Relaxed surfaces of Sr2Ir3O8 (C2/m)

Miller indices refer to the conventional cell with roughly a = 11.4 Å, b = 6.5 Å, c = 5.5 Å, beta = 111.0°. A slab's termination, or an adsorbate's site, needn't be the most stable one. Unless it was free, the lattice is the bulk crystal's, which may come from another functional.

A (100) slab with H added as an adsorbate (HIr12O32Sr8, net moment 1 μB), relaxed in r2SCAN with the first 16 atoms held:
53
Lattice="1.3635 8.1993 0 -8.3649 0 0 0 0 25.3795" pbc="T T F"
Sr -1.237 1.602 6.663
O -3.189 3.847 7.523
O -3.877 7.829 7.643
O -8.221 0.009 7.651
O -6.871 5.251 7.665
Sr -4.619 5.671 7.746
O -5.936 2.273 7.814
O -0.447 3.432 7.773
O -1.119 6.371 7.794
O -3.07 1.186 7.922
Ir -6.566 0.571 8.717
Ir -1.699 4.595 8.681
Ir 0.693 6.732 8.689
Ir -4.119 2.624 8.753
Ir -7.132 3.64 8.758
Ir -2.264 7.75 8.79
O -5.879 7.125 9.614
O -5.35 3.896 9.693
O 0.038 5.064 9.708
O -2.851 6.01 9.651
O -4.833 0.989 9.779
O -7.563 1.964 9.815
O -2.476 3.194 9.803
O -0.533 7.785 9.87
Sr -1.288 1.578 11.148
Sr -4.706 5.747 11.282
Sr -1.049 6.108 11.614
Sr -5.936 2.146 11.736
O -8.004 1.709 13.067
O -5.229 4.062 13.07
O -5.836 6.838 13.139
O -4.738 0.694 13.222
O -2.265 2.74 13.192
O -2.938 5.957 13.156
O -0.513 8.025 13.172
O 0.144 4.74 13.268
Ir -0.065 0.031 14.108
Ir -3.466 4.226 14.098
Ir -3.01 1.113 14.193
Ir -0.525 3.118 14.201
Ir -6.458 5.176 14.18
Ir -4.106 7.353 14.189
O -6.788 0.207 15.134
O -1.187 1.407 15.116
O -4.653 5.584 15.054
Sr -1.246 6.29 15.117
O -7.205 3.642 15.208
O 1.031 6.607 15.192
O -1.836 4.074 15.333
O -3.821 2.622 15.366
O -2.678 8.116 15.442
H -3.014 2.871 15.884
Sr -5.925 1.981 16.196

A (100) slab with H added as an adsorbate (HIr12O32Sr8, net moment 1 μB), relaxed in r2SCAN with the first 16 atoms held:
53
Lattice="1.3635 8.1993 0 -8.3649 0 0 0 0 25.3795" pbc="T T F"
Sr -1.237 1.602 6.663
O -3.189 3.847 7.523
O -3.877 7.829 7.643
O -8.221 0.009 7.651
O -6.871 5.251 7.665
Sr -4.619 5.671 7.746
O -5.936 2.273 7.814
O -0.447 3.432 7.773
O -1.119 6.371 7.794
O -3.07 1.186 7.922
Ir -6.566 0.571 8.717
Ir -1.699 4.595 8.681
Ir 0.693 6.732 8.689
Ir -4.119 2.624 8.753
Ir -7.132 3.64 8.758
Ir -2.264 7.75 8.79
O -5.878 7.123 9.614
O -5.351 3.895 9.696
O 0.038 5.064 9.707
O -2.849 6.01 9.654
O -4.833 0.988 9.777
O -7.552 1.965 9.819
O -2.479 3.196 9.804
O -0.533 7.788 9.866
Sr -1.293 1.579 11.145
Sr -4.705 5.738 11.275
Sr -1.038 6.121 11.608
Sr -5.9 2.14 11.745
O -7.995 1.747 13.021
O -5.172 4.054 13.087
O -5.793 6.864 13.13
O -4.616 0.678 13.175
O -2.237 2.765 13.191
O -2.938 5.931 13.184
O -0.45 8.018 13.189
O 0.193 4.805 13.255
Ir -0.011 0.059 14.101
Ir -3.471 4.198 14.136
Ir -3.023 1.146 14.208
Ir -0.477 3.1 14.184
Ir -6.444 5.205 14.179
Ir -4.056 7.328 14.173
O -6.715 0.307 15.047
Sr -1.154 6.338 15.029
O -1.171 1.411 15.106
O -4.662 5.577 15.063
O -3.836 2.593 15.24
O -7.216 3.647 15.206
O -7.251 6.645 15.217
O -2.668 8.063 15.432
O -1.794 4.119 15.462
H -2.123 3.391 16.014
Sr -5.822 2.029 16.201

A (100) slab with H added as an adsorbate (HIr12O32Sr8, net moment 1 μB), relaxed in r2SCAN with the first 16 atoms held:
53
Lattice="1.3635 8.1993 0 -8.3649 0 0 0 0 25.3795" pbc="T T F"
Sr -1.237 1.602 6.663
O -3.189 3.847 7.523
O -3.877 7.829 7.643
O -8.221 0.009 7.651
O -6.871 5.251 7.665
Sr -4.619 5.671 7.746
O -5.936 2.273 7.814
O -0.447 3.432 7.773
O -1.119 6.371 7.794
O -3.07 1.186 7.922
Ir -6.566 0.571 8.717
Ir -1.699 4.595 8.681
Ir 0.693 6.732 8.689
Ir -4.119 2.624 8.753
Ir -7.132 3.64 8.758
Ir -2.264 7.75 8.79
O -5.886 7.131 9.62
O -5.348 3.9 9.691
O 0.04 5.063 9.706
O -2.857 6.009 9.654
O -4.833 0.988 9.777
O -7.549 1.967 9.823
O -2.471 3.187 9.797
O -0.538 7.775 9.869
Sr -1.27 1.555 11.138
Sr -4.728 5.778 11.281
Sr -1.068 6.089 11.607
Sr -5.915 2.115 11.751
O -5.231 4.082 13.025
O -7.98 1.667 13.072
O -2.301 2.728 13.101
O -4.736 0.556 13.167
O -2.965 5.905 13.205
O -5.833 6.792 13.223
O -0.466 7.975 13.17
O 0.136 4.742 13.259
Ir -0.049 0.03 14.137
Ir -3.047 1.091 14.142
Ir -3.492 4.15 14.1
Ir -0.562 3.1 14.162
Ir -6.443 5.102 14.204
Ir -4.102 7.296 14.238
O -1.235 1.416 15.045
O -4.012 2.548 15.017
Sr -1.177 6.308 15.034
O -4.652 5.498 15.12
O -7.262 3.589 15.208
O -1.858 4.121 15.204
O -6.772 0.136 15.255
O -2.646 8.073 15.433
O -7.25 6.562 15.477
H -6.484 6.786 16.029
Sr -5.848 1.989 16.203
